Relaxed structures from a DFT study of these cases:
- tetrakis(tert-butoxo)hafnium adsorbed on a full inhibitor layer of 3-hexyne (bound by hexyne → C6H9* + ½ H2; 3.4 per nm²) on bare W(110)
- the reaction Hf(OtBu)4 → C16H35HfO4* + H* (by C-H scission; Hf(OtBu)4 = tetrakis(tert-butoxo)hafnium) at a full inhibitor layer of 3-hexyne (bound by hexyne → C6H9* + ½ H2; 3.4 per nm²) on bare W(110)
- the reaction Hf(OtBu)4 → Hf(OtBu)3* + OtBu* (Hf(OtBu)4 = tetrakis(tert-butoxo)hafnium) at a full inhibitor layer of 3-hexyne (bound by hexyne → C6H9* + ½ H2; 3.4 per nm²) on bare W(110)
- tetrakis(tert-butoxo)hafnium adsorbed on a full inhibitor layer of 3-hexyne (bound by hexyne → C6H9* + ½ H2; 3.4 per nm²), less one molecule per cell, on bare W(110)
- the reaction Hf(OtBu)4 → C16H35HfO4* + H* (by C-H scission; Hf(OtBu)4 = tetrakis(tert-butoxo)hafnium) at a full inhibitor layer of 3-hexyne (bound by hexyne → C6H9* + ½ H2; 3.4 per nm²), less one molecule per cell, on bare W(110)
- the reaction Hf(OtBu)4 → Hf(OtBu)3* + OtBu* (Hf(OtBu)4 = tetrakis(tert-butoxo)hafnium) at a full inhibitor layer of 3-hexyne (bound by hexyne → C6H9* + ½ H2; 3.4 per nm²), less one molecule per cell, on bare W(110)

They can include metastable forms and reference structures, such as a clean host or a free molecule. Learned potentials proposed many of the starting structures, and made any amorphous part.

A slab (C40H72HfO4W84), relaxed in r2SCAN+rVV10 with the first 42 atoms held:
201
Lattice="12.9382 0 0 -5.9863 11.47 0 0 0 30" pbc="T T F"
W 3.862 0.273 6
W 11.586 0.819 6
W 6.373 1.365 6
W 1.159 1.912 6
W 8.883 2.458 6
W 3.669 3.004 6
W -1.545 3.55 6
W 6.179 4.096 6
W 0.965 4.643 6
W 8.69 5.189 6
W 3.476 5.735 6
W -1.738 6.281 6
W 5.986 6.827 6
W 0.772 7.374 6
W 8.497 7.92 6
W 3.283 8.466 6
W -1.931 9.012 6
W 5.793 9.558 6
W 0.579 10.104 6
W -4.635 10.651 6
W 3.09 11.197 6
W 0 0 8.235
W 7.724 0.546 8.235
W 2.51 1.092 8.235
W 10.235 1.639 8.235
W 5.021 2.185 8.235
W -0.193 2.731 8.235
W 7.531 3.277 8.235
W 2.317 3.823 8.235
W 10.042 4.37 8.235
W 4.828 4.916 8.235
W -0.386 5.462 8.235
W 7.338 6.008 8.235
W 2.124 6.554 8.235
W -3.09 7.101 8.235
W 4.635 7.647 8.235
W -0.579 8.193 8.235
W 7.145 8.739 8.235
W 1.931 9.285 8.235
W -3.283 9.832 8.235
W 4.441 10.378 8.235
W -0.772 10.924 8.235
W 6.369 1.38 10.443
W -1.744 6.282 10.444
W 8.507 7.903 10.445
W 3.865 0.291 10.477
W 11.568 0.798 10.491
W 1.159 1.912 10.488
W 8.889 2.438 10.458
W 3.668 3.025 10.454
W -1.54 3.554 10.478
W 6.173 4.091 10.49
W 0.973 4.654 10.492
W 8.685 5.173 10.476
W 3.472 5.738 10.47
W 5.989 6.823 10.496
W 0.762 7.379 10.49
W 3.304 8.469 10.51
W -1.932 9.014 10.468
W 5.807 9.56 10.473
W 0.57 10.12 10.461
W -4.628 10.632 10.457
W 3.078 11.186 10.48
W 7.718 0.531 12.624
W 2.519 1.084 12.63
W 10.027 4.378 12.615
W -3.086 7.08 12.59
W -0.592 8.2 12.624
W 7.149 8.733 12.645
W -3.283 9.837 12.598
W -0.771 10.902 12.619
W 0.041 0.039 12.715
W 10.204 1.671 12.665
W 5.01 2.147 12.702
W -0.211 2.738 12.676
W 7.548 3.278 12.659
W 2.315 3.815 12.681
W 4.836 4.92 12.683
W -0.431 5.477 12.668
W 7.36 5.989 12.68
W 4.663 7.66 12.7
W 2.171 6.575 12.759
W 1.867 9.271 12.753
W 4.451 10.377 12.774
C 1.209 5.27 14.149
C 9.398 0.396 14.244
C 5.814 3.484 14.169
C 0.567 4.002 14.216
C 6.611 4.666 14.25
C 6.277 10.137 14.177
C 2.664 10.653 14.18
C 5.517 8.933 14.269
C 5.26 2.369 14.928
C 6.899 11.207 14.935
C 1.796 6.279 14.994
C 1.982 9.647 14.965
H 6.019 1.706 15.338
H 1.094 7.043 15.324
H -4.116 10.264 15.277
H 0.144 10.728 15.35
H 12.18 0.386 15.448
H -0.182 2.394 15.438
H 3.263 3.071 15.39
H 2.614 8.878 15.404
H 10.55 1.736 15.475
H 7.349 6.274 15.475
H 5.058 7.225 15.463
C 9.751 0.992 15.601
C 0.161 3.428 15.57
H -1.818 4.293 15.644
C 7.185 5.192 15.568
C 5.245 8.293 15.618
H 1.801 0.505 15.717
H 8.166 2.451 15.672
H 8.19 4.767 15.669
H 3.585 5.274 15.657
H -1.833 8.395 15.694
C -4.755 11.041 15.716
C 4.072 2.496 15.848
H -2.294 6.688 15.757
C 0.787 9.976 15.827
H -3.525 7.95 15.895
H 4.313 8.704 16.017
H 0.184 9.083 16.011
H 3.683 1.501 16.081
C 2.776 5.885 16.065
H 10.162 0.19 16.228
H 1.057 3.368 16.199
C -2.504 7.677 16.171
H 7.335 8.331 16.205
C 8.58 1.661 16.304
C -0.911 4.259 16.259
H -0.573 5.284 16.417
H 7.785 0.947 16.519
H 3.211 6.767 16.537
C 6.35 8.485 16.651
H 4.331 2.979 16.798
C 6.384 4.889 16.828
H 5.367 5.28 16.773
H 1.084 10.36 16.812
H -4.935 10.771 16.764
H 2.286 5.309 16.862
H 6.323 3.812 16.99
H 6.326 9.496 17.06
H 8.904 2.11 17.246
H -1.166 3.84 17.235
H 6.229 7.781 17.475
H 6.876 5.333 17.696
C -2.323 7.688 17.682
H 3.264 9.46 17.722
H -1.877 9.8 17.757
H 2.377 3.224 18.026
H 9.866 5.678 17.956
O -0.984 7.309 17.976
H -3.584 9.416 18.038
H 8.628 6.939 18.121
C -2.559 9.091 18.232
C -3.27 6.684 18.335
H 4.193 7.205 18.536
H 0.099 2.478 18.659
C 3.26 9.792 18.762
H 2.465 10.532 18.878
H 4.217 10.271 18.981
C 2.606 3.437 19.07
H 3.327 4.258 19.101
O 0.79 4.98 19.216
O 1.802 7.991 19.304
H -2.387 9.108 19.311
H -3.128 6.682 19.42
Hf 0.262 6.837 19.382
H 3.068 2.548 19.506
C 4.135 7.576 19.561
C 0.302 2.699 19.709
C 3.015 8.605 19.688
C 1.334 3.817 19.818
H 5.101 8.01 19.829
H 0.666 1.787 20.188
H -0.632 3 20.188
H 3.941 6.727 20.221
O -0.606 7.053 21.069
C 2.883 9.071 21.135
H 2.042 9.762 21.23
C 1.644 4.117 21.283
H 2.365 4.937 21.354
H 3.79 9.578 21.47
H -2.905 8.274 21.575
H 2.067 3.245 21.785
H 0.733 4.412 21.806
H -2.781 5.779 21.826
H 2.702 8.215 21.79
H -1.544 9.29 22.081
C -1.212 7.172 22.341
C -2.122 8.396 22.325
H -1.376 5.03 22.6
C -2.025 5.907 22.603
H 0.468 8.236 23.181
H -2.595 8.542 23.298
H 0.563 6.476 23.354
C -0.111 7.334 23.384
H -2.528 5.961 23.571
H -0.533 7.41 24.388

A slab (C40H72HfO4W84), relaxed in r2SCAN+rVV10 with the first 42 atoms held:
201
Lattice="12.9382 0 0 -5.9863 11.47 0 0 0 30" pbc="T T F"
W 3.862 0.273 6
W 11.586 0.819 6
W 6.373 1.365 6
W 1.159 1.912 6
W 8.883 2.458 6
W 3.669 3.004 6
W -1.545 3.55 6
W 6.179 4.096 6
W 0.965 4.643 6
W 8.69 5.189 6
W 3.476 5.735 6
W -1.738 6.281 6
W 5.986 6.827 6
W 0.772 7.374 6
W 8.497 7.92 6
W 3.283 8.466 6
W -1.931 9.012 6
W 5.793 9.558 6
W 0.579 10.104 6
W -4.635 10.651 6
W 3.09 11.197 6
W 0 0 8.235
W 7.724 0.546 8.235
W 2.51 1.092 8.235
W 10.235 1.639 8.235
W 5.021 2.185 8.235
W -0.193 2.731 8.235
W 7.531 3.277 8.235
W 2.317 3.823 8.235
W 10.042 4.37 8.235
W 4.828 4.916 8.235
W -0.386 5.462 8.235
W 7.338 6.008 8.235
W 2.124 6.554 8.235
W -3.09 7.101 8.235
W 4.635 7.647 8.235
W -0.579 8.193 8.235
W 7.145 8.739 8.235
W 1.931 9.285 8.235
W -3.283 9.832 8.235
W 4.441 10.378 8.235
W -0.772 10.924 8.235
W 6.371 1.381 10.443
W -1.745 6.283 10.448
W 8.507 7.903 10.447
W 3.865 0.289 10.477
W 11.564 0.8 10.49
W 1.159 1.911 10.486
W 8.889 2.441 10.463
W 3.668 3.022 10.453
W -1.541 3.555 10.48
W 6.172 4.091 10.49
W 0.972 4.654 10.49
W 8.684 5.173 10.48
W 3.469 5.738 10.465
W 5.988 6.823 10.498
W 0.762 7.379 10.487
W 3.307 8.469 10.506
W -1.932 9.013 10.469
W 5.806 9.561 10.474
W 0.571 10.121 10.459
W -4.629 10.632 10.459
W 3.079 11.188 10.478
W 7.722 0.536 12.626
W 2.519 1.082 12.632
W 10.026 4.38 12.62
W -3.08 7.084 12.596
W -0.59 8.197 12.626
W 7.148 8.73 12.648
W -3.282 9.832 12.602
W -0.767 10.901 12.615
W 0.052 0.037 12.708
W 10.2 1.668 12.677
W 4.999 2.14 12.7
W -0.216 2.737 12.669
W 7.543 3.28 12.668
W 2.314 3.811 12.672
W 4.827 4.919 12.667
W -0.428 5.484 12.671
W 7.364 5.991 12.689
W 4.664 7.665 12.703
W 1.874 9.267 12.73
W 2.178 6.571 12.757
W 4.454 10.383 12.775
C 5.817 3.471 14.145
C 1.231 5.263 14.147
C 0.565 4.009 14.194
C 6.547 4.693 14.225
C 6.294 10.148 14.178
C 2.628 10.648 14.177
C 9.399 0.366 14.257
C 5.508 8.962 14.27
C 5.267 2.374 14.93
C 1.908 9.64 14.932
C 6.981 11.187 14.926
C 1.853 6.244 15.002
H -4.087 10.133 15.215
H 0.096 10.797 15.187
H 6.03 1.699 15.313
H -0.346 2.426 15.326
H 7.529 6.206 15.389
H 1.169 7.011 15.364
H 2.511 8.889 15.436
H 12.321 0.414 15.451
H 10.225 1.942 15.467
H 3.279 3.056 15.464
C 0.085 3.422 15.512
H -1.777 4.51 15.507
H 4.883 7.312 15.462
C 9.796 0.94 15.61
H 3.681 5.253 15.6
C 6.954 5.283 15.565
C 5.168 8.358 15.617
H 1.941 0.369 15.687
H -0.047 9.107 15.688
C 0.63 9.966 15.673
C -4.669 10.939 15.681
C 4.137 2.55 15.914
H 8.64 3.961 15.852
H 10.603 0.317 16.01
C 2.849 5.805 16.044
H 4.273 8.858 16.001
H 6.049 5.588 16.104
H 7.766 1.413 16.206
H 0.951 3.254 16.163
C -0.942 4.311 16.19
H -1.607 7.335 16.158
H -3.146 8.198 16.225
H 3.802 1.569 16.262
H 7.241 8.173 16.251
C 7.774 4.326 16.415
H -0.505 5.277 16.449
H -3.095 6.442 16.474
C 8.676 0.995 16.639
H 3.253 6.666 16.576
H 7.173 3.465 16.706
C -2.572 7.381 16.668
C 6.269 8.449 16.667
H 0.804 10.263 16.715
H -4.841 10.655 16.729
H 4.441 3.127 16.799
H 2.381 5.158 16.801
H 2.463 11.467 17.011
H -1.328 3.859 17.104
H 6.348 9.465 17.054
H 8.136 4.816 17.322
H 8.967 1.62 17.486
H 6.052 7.782 17.505
H -0.247 1.743 17.698
H 2.666 8.432 17.788
H 2.084 2.646 17.93
H -0.594 8.776 18.011
H -2.081 9.738 17.987
C -2.388 7.591 18.167
C -1.595 8.867 18.435
H -4.339 8.48 18.485
H 3.897 6.365 18.722
O -1.665 6.488 18.696
H 8.644 6.722 18.705
C -0.314 1.609 18.779
C 2.609 8.806 18.812
C -3.742 7.65 18.868
H 1.721 9.437 18.896
H -0.027 0.581 19.015
C 2.034 2.461 19.005
H 3.491 9.419 19.01
H 11.587 1.76 19.086
H 2.421 1.457 19.198
O 0.152 3.914 19.204
O 1.407 6.843 19.425
C 0.598 2.602 19.499
H 2.68 3.186 19.505
H -1.501 9.036 19.512
Hf -0.168 5.767 19.682
C 3.772 6.772 19.726
C 2.518 7.64 19.793
H -3.605 7.788 19.943
H 4.662 7.349 19.985
H 3.685 5.937 20.426
C 0.526 2.39 21.009
C 2.297 8.154 21.213
H 0.863 1.388 21.282
H 1.387 8.756 21.254
H -0.501 2.519 21.357
H 1.154 3.12 21.523
O -0.6 5.837 21.547
H 9.703 5.833 21.516
H 3.137 8.77 21.542
H 2.186 7.315 21.904
H -2.036 7.974 22.109
H 10.286 4.287 22.156
C -2.78 5.348 22.382
C -1.427 5.985 22.686
C -1.584 7.475 22.97
H 9.478 5.441 23.231
H -0.607 7.925 23.157
H -0.598 4.223 23.617
H -2.219 7.645 23.841
C -0.745 5.278 23.853
H 0.23 5.729 24.044
H -1.347 5.353 24.761

A slab (C24H36W84), relaxed in r2SCAN+rVV10 with the first 42 atoms held:
144
Lattice="12.9382 0 0 -5.9863 11.47 0 0 0 25" pbc="T T F"
W 3.862 0.273 6
W 11.586 0.819 6
W 6.373 1.365 6
W 1.159 1.912 6
W 8.883 2.458 6
W 3.669 3.004 6
W -1.545 3.55 6
W 6.179 4.096 6
W 0.965 4.643 6
W 8.69 5.189 6
W 3.476 5.735 6
W -1.738 6.281 6
W 5.986 6.827 6
W 0.772 7.374 6
W 8.497 7.92 6
W 3.283 8.466 6
W -1.931 9.012 6
W 5.793 9.558 6
W 0.579 10.104 6
W -4.635 10.651 6
W 3.09 11.197 6
W 0 0 8.235
W 7.724 0.546 8.235
W 2.51 1.092 8.235
W 10.235 1.639 8.235
W 5.021 2.185 8.235
W -0.193 2.731 8.235
W 7.531 3.277 8.235
W 2.317 3.823 8.235
W 10.042 4.37 8.235
W 4.828 4.916 8.235
W -0.386 5.462 8.235
W 7.338 6.008 8.235
W 2.124 6.554 8.235
W -3.09 7.101 8.235
W 4.635 7.647 8.235
W -0.579 8.193 8.235
W 7.145 8.739 8.235
W 1.931 9.285 8.235
W -3.283 9.832 8.235
W 4.441 10.378 8.235
W -0.772 10.924 8.235
W 6.369 1.379 10.441
W -1.744 6.282 10.447
W 8.507 7.904 10.444
W 3.865 0.29 10.477
W 11.565 0.799 10.491
W 1.159 1.912 10.489
W 8.889 2.438 10.459
W 3.669 3.023 10.454
W -1.538 3.555 10.48
W 6.172 4.09 10.489
W 0.975 4.654 10.491
W 8.686 5.172 10.474
W 3.472 5.738 10.469
W 5.989 6.823 10.497
W 0.761 7.378 10.489
W 3.305 8.469 10.508
W -1.933 9.013 10.469
W 5.806 9.561 10.474
W 0.569 10.119 10.459
W -4.631 10.635 10.463
W 3.077 11.186 10.476
W 7.716 0.528 12.621
W 2.521 1.081 12.634
W 10.026 4.38 12.613
W -3.082 7.082 12.59
W -0.593 8.199 12.63
W 7.147 8.73 12.64
W -3.284 9.833 12.606
W -0.772 10.903 12.616
W 0.056 0.036 12.723
W 10.208 1.672 12.664
W 5.007 2.145 12.701
W -0.208 2.738 12.674
W 7.545 3.274 12.657
W 2.318 3.816 12.676
W 4.839 4.921 12.682
W -0.432 5.48 12.676
W 7.365 5.986 12.681
W 4.66 7.658 12.702
W 1.868 9.267 12.74
W 2.174 6.572 12.757
W 4.452 10.377 12.778
C 1.22 5.266 14.147
C 9.384 0.391 14.227
C 5.802 3.486 14.17
C 0.571 4.003 14.214
C 6.618 4.657 14.244
C 6.242 10.149 14.165
C 2.664 10.641 14.178
C 5.528 8.922 14.269
C 5.224 2.385 14.931
C 1.982 9.62 14.947
C 6.93 11.155 14.947
C 1.816 6.268 14.997
H 10.451 1.891 15.337
H 3.244 3.156 15.327
H 1.116 7.033 15.326
H -4.188 10.029 15.259
H 5.96 1.712 15.366
H -0.263 2.423 15.412
H 7.556 6.202 15.412
H 2.62 8.853 15.377
H 0.197 10.766 15.367
H 12.261 0.389 15.456
C 9.746 1.068 15.539
H 4.681 7.426 15.545
C 0.171 3.419 15.564
C 7.234 5.159 15.55
C 5.371 8.27 15.635
H 8.019 2.349 15.653
H -1.726 4.441 15.744
H 8.168 4.603 15.686
H 3.643 5.326 15.651
C 4.005 2.538 15.809
C 0.777 9.941 15.8
C -4.8 10.78 15.774
H 6.344 7.827 15.875
H 0.106 9.08 15.88
H 1.819 0.181 15.964
H 3.565 1.555 15.997
C 2.788 5.859 16.07
H 10.285 0.35 16.165
H 1.082 3.254 16.151
C 8.547 1.631 16.285
C -0.809 4.3 16.326
H -0.385 5.289 16.511
H 7.846 0.842 16.559
H 3.153 6.729 16.621
H 3.991 9.653 16.604
H 5.429 5.547 16.707
H -5.082 10.357 16.748
H 4.236 2.991 16.783
C 6.383 5.03 16.805
H 2.317 5.195 16.809
C 4.951 9.174 16.789
H 1.062 10.23 16.821
H 6.178 3.98 17.018
H 5.691 9.954 16.963
H 8.864 2.144 17.196
H -1.072 3.85 17.285
H 6.913 5.453 17.66
H 4.863 8.584 17.705

A slab (C40H72HfO4W84), relaxed in r2SCAN+rVV10 with the first 42 atoms held:
201
Lattice="12.9382 0 0 -5.9863 11.47 0 0 0 30" pbc="T T F"
W 3.862 0.273 6
W 11.586 0.819 6
W 6.373 1.365 6
W 1.159 1.912 6
W 8.883 2.458 6
W 3.669 3.004 6
W -1.545 3.55 6
W 6.179 4.096 6
W 0.965 4.643 6
W 8.69 5.189 6
W 3.476 5.735 6
W -1.738 6.281 6
W 5.986 6.827 6
W 0.772 7.374 6
W 8.497 7.92 6
W 3.283 8.466 6
W -1.931 9.012 6
W 5.793 9.558 6
W 0.579 10.104 6
W -4.635 10.651 6
W 3.09 11.197 6
W 0 0 8.235
W 7.724 0.546 8.235
W 2.51 1.092 8.235
W 10.235 1.639 8.235
W 5.021 2.185 8.235
W -0.193 2.731 8.235
W 7.531 3.277 8.235
W 2.317 3.823 8.235
W 10.042 4.37 8.235
W 4.828 4.916 8.235
W -0.386 5.462 8.235
W 7.338 6.008 8.235
W 2.124 6.554 8.235
W -3.09 7.101 8.235
W 4.635 7.647 8.235
W -0.579 8.193 8.235
W 7.145 8.739 8.235
W 1.931 9.285 8.235
W -3.283 9.832 8.235
W 4.441 10.378 8.235
W -0.772 10.924 8.235
W 6.371 1.383 10.438
W 3.669 3.021 10.444
W -1.738 6.28 10.448
W 3.862 0.277 10.48
W 11.564 0.804 10.49
W 1.162 1.909 10.487
W 8.891 2.45 10.455
W -1.538 3.554 10.478
W 6.172 4.093 10.482
W 0.973 4.655 10.488
W 8.693 5.184 10.483
W 3.468 5.739 10.464
W 5.987 6.826 10.488
W 0.768 7.377 10.491
W 8.509 7.915 10.454
W 3.306 8.47 10.509
W -1.935 8.998 10.478
W 5.812 9.564 10.481
W 0.571 10.11 10.466
W -4.627 10.64 10.452
W 3.081 11.19 10.471
W 7.728 0.553 12.6
W 2.525 1.059 12.645
W 10.021 4.388 12.631
W -0.559 8.219 12.641
W 7.103 8.754 12.631
W -3.236 9.83 12.64
W -0.758 10.912 12.616
W 0.046 0.046 12.706
W 10.208 1.691 12.663
W 5.004 2.136 12.685
W -0.205 2.735 12.675
W 7.55 3.295 12.656
W 2.324 3.798 12.658
W 4.826 4.91 12.659
W -0.393 5.449 12.681
W 7.327 6.007 12.677
W 2.186 6.571 12.749
W -3.137 7.118 12.694
W 4.652 7.667 12.696
W 1.873 9.287 12.761
W 4.424 10.402 12.773
H -2.125 5.723 13.736
C 5.823 3.463 14.124
C 0.635 3.983 14.221
C 6.541 4.692 14.217
C 1.256 5.265 14.162
C 6.219 10.195 14.183
C 2.691 10.673 14.167
C 9.36 0.45 14.251
C 5.487 8.976 14.26
C -3.325 8.335 14.607
H -3.213 9.484 14.581
H -0.622 8.667 14.804
C 5.303 2.351 14.907
C 6.751 11.323 14.931
C 1.952 6.209 14.999
H -0.831 6.864 15.019
H 8.585 8.223 14.971
C 1.871 9.807 14.985
H 11.964 0.545 15.244
H -0.092 10.779 15.172
H 6.084 1.697 15.291
H -0.186 2.385 15.404
H 3.292 2.962 15.397
H 7.489 6.182 15.438
H 1.337 7.024 15.368
H 4.854 7.288 15.385
H 10.311 1.899 15.537
H 3.783 5.188 15.543
C -0.976 7.845 15.469
H 2.381 9.009 15.523
C 9.55 1.111 15.618
C 0.292 3.357 15.568
C 6.922 5.251 15.578
C 5.09 8.342 15.576
H 8.621 1.651 15.831
C -2.424 8.068 15.836
H -4.41 10.4 15.784
C 0.777 10.493 15.786
H 1.55 0.683 15.887
C 4.158 2.496 15.873
H 8.643 3.984 15.876
H -1.557 4.4 15.934
H 4.154 8.797 15.912
C -5.061 11.255 15.934
C 2.952 5.718 16.016
H -3.042 5.995 15.952
H 1.231 3.134 16.087
H 6.005 5.531 16.11
H 3.856 1.51 16.241
H 1.135 11.422 16.247
C -0.604 4.222 16.438
C 7.739 4.279 16.417
H -0.339 7.907 16.353
H 7.101 8.109 16.386
H 7.161 3.375 16.626
H -0.142 5.192 16.637
H 3.355 6.548 16.599
C -2.953 6.863 16.605
H 0.4 9.863 16.591
H 4.799 11.077 16.597
H 4.427 3.111 16.744
H 2.489 5.023 16.73
C 6.111 8.436 16.703
O -2.488 9.209 16.689
C 9.885 0.189 16.789
H 9.004 7.095 17.021
H 3.089 10.957 16.992
H -5.447 11.193 16.962
H 6.207 9.46 17.063
H -0.807 3.734 17.395
H 8.033 4.729 17.367
H -2.278 6.61 17.43
H 5.796 7.808 17.541
H 10.051 0.783 17.691
H 1.709 8.415 17.778
H 2.588 2.401 18.065
H 0.929 6.923 18.336
H 5.077 2.204 18.635
Hf -2.277 9.625 18.572
C 1.49 7.804 18.658
O 3.579 0.068 18.793
H 7.602 6.846 18.897
H 1.401 1.532 19.048
C 2.342 2.086 19.08
H 2.438 7.471 19.086
O -0.548 8.971 19.091
H 1.575 10.506 19.18
C 3.452 1.198 19.638
O -3.621 8.74 19.611
H 6.719 9.09 19.615
C 4.79 1.931 19.651
H 2.205 2.975 19.699
H 8.993 6.129 19.726
C 0.684 8.605 19.679
C 8.083 6.715 19.868
H 5.567 1.284 20.064
C 1.427 9.881 20.063
H 4.735 2.839 20.256
H 7.405 6.156 20.516
C 8.419 8.075 20.474
H 2.404 9.652 20.495
H -0.171 6.861 20.617
C 7.16 8.928 20.6
H 0.847 10.447 20.794
C 0.386 7.754 20.909
H 2.153 0.166 21.022
C 3.093 0.721 21.044
H 7.403 9.899 21.035
H 6.42 8.439 21.239
H 3.877 0.061 21.428
H 1.308 7.443 21.405
H -0.219 8.321 21.62
H 2.986 1.561 21.733
H -2.927 7.316 21.719
C -3.839 7.906 21.829
H -3.572 8.883 22.237
H 8.441 7.401 22.538

A slab (C24H36W84), relaxed in r2SCAN+rVV10 with the first 42 atoms held:
144
Lattice="12.9382 0 0 -5.9863 11.47 0 0 0 25" pbc="T T F"
W 3.862 0.273 6
W 11.586 0.819 6
W 6.373 1.365 6
W 1.159 1.912 6
W 8.883 2.458 6
W 3.669 3.004 6
W -1.545 3.55 6
W 6.179 4.096 6
W 0.965 4.643 6
W 8.69 5.189 6
W 3.476 5.735 6
W -1.738 6.281 6
W 5.986 6.827 6
W 0.772 7.374 6
W 8.497 7.92 6
W 3.283 8.466 6
W -1.931 9.012 6
W 5.793 9.558 6
W 0.579 10.104 6
W -4.635 10.651 6
W 3.09 11.197 6
W 0 0 8.235
W 7.724 0.546 8.235
W 2.51 1.092 8.235
W 10.235 1.639 8.235
W 5.021 2.185 8.235
W -0.193 2.731 8.235
W 7.531 3.277 8.235
W 2.317 3.823 8.235
W 10.042 4.37 8.235
W 4.828 4.916 8.235
W -0.386 5.462 8.235
W 7.338 6.008 8.235
W 2.124 6.554 8.235
W -3.09 7.101 8.235
W 4.635 7.647 8.235
W -0.579 8.193 8.235
W 7.145 8.739 8.235
W 1.931 9.285 8.235
W -3.283 9.832 8.235
W 4.441 10.378 8.235
W -0.772 10.924 8.235
W 6.368 1.381 10.438
W 8.507 7.905 10.447
W 3.865 0.288 10.477
W 11.565 0.801 10.492
W 1.159 1.912 10.488
W 8.89 2.441 10.458
W 3.668 3.022 10.452
W -1.539 3.556 10.483
W 6.172 4.092 10.488
W 0.972 4.654 10.492
W 8.685 5.175 10.478
W 3.47 5.738 10.465
W -1.744 6.282 10.451
W 5.99 6.825 10.498
W 0.761 7.378 10.489
W 3.308 8.468 10.507
W -1.932 9.012 10.469
W 5.807 9.562 10.476
W 0.57 10.117 10.46
W -4.628 10.633 10.457
W 3.079 11.186 10.476
W 7.718 0.534 12.612
W 2.518 1.081 12.634
W 10.028 4.38 12.621
W -3.08 7.084 12.597
W -0.593 8.195 12.63
W -3.283 9.834 12.603
W -0.77 10.901 12.617
W 0.043 0.045 12.708
W 10.2 1.672 12.671
W 5.005 2.137 12.699
W -0.214 2.746 12.683
W 7.548 3.28 12.657
W 2.316 3.81 12.674
W 4.832 4.916 12.669
W -0.425 5.48 12.685
W 7.364 5.995 12.684
W 4.664 7.664 12.701
W 7.147 8.741 12.65
W 1.865 9.267 12.739
W 2.18 6.572 12.753
W 4.443 10.387 12.78
C 5.833 3.465 14.138
C 0.583 4.008 14.222
C 6.563 4.687 14.219
C 1.246 5.265 14.152
C 6.266 10.162 14.177
C 2.645 10.647 14.17
C 9.355 0.403 14.253
C 5.511 8.955 14.263
C 5.304 2.367 14.934
C 1.914 9.662 14.941
C 6.898 11.233 14.927
C 1.875 6.253 14.997
H 0.122 10.841 15.219
H 6.08 1.708 15.324
H -4.166 10.223 15.322
H 12.188 0.447 15.406
H -0.305 2.458 15.419
H 7.489 6.215 15.408
H 1.191 7.022 15.352
H 4.962 7.256 15.422
H 2.516 8.899 15.432
H 10.339 1.838 15.528
H 3.331 3.077 15.456
C 9.564 1.064 15.613
C 0.182 3.43 15.573
H 3.725 5.299 15.598
C 6.976 5.255 15.566
C 5.204 8.309 15.6
H 1.83 0.482 15.695
C 0.699 10.065 15.743
C -4.769 11.045 15.726
H 8.643 1.614 15.835
H 8.773 4.078 15.769
H -1.648 4.561 15.777
C 4.169 2.546 15.912
H 0.029 9.215 15.904
C 2.874 5.823 16.042
H 4.294 8.758 16.008
H 1.094 3.215 16.144
H 6.071 5.483 16.142
H 3.806 1.568 16.242
H 7.296 8.201 16.19
C -0.745 4.349 16.357
C 7.886 4.328 16.358
H 7.369 3.398 16.605
H -0.26 5.304 16.57
H 3.25 6.683 16.598
C 6.321 8.416 16.633
H 4.782 10.988 16.56
H 0.963 10.472 16.729
C 9.886 0.122 16.769
H 4.477 3.106 16.806
H 2.418 5.142 16.774
H -4.969 10.822 16.782
H 3.071 10.914 16.966
H 6.365 9.421 17.052
H -1.039 3.891 17.304
H 8.209 4.802 17.287
H 6.151 7.715 17.453
H 10.077 0.698 17.677
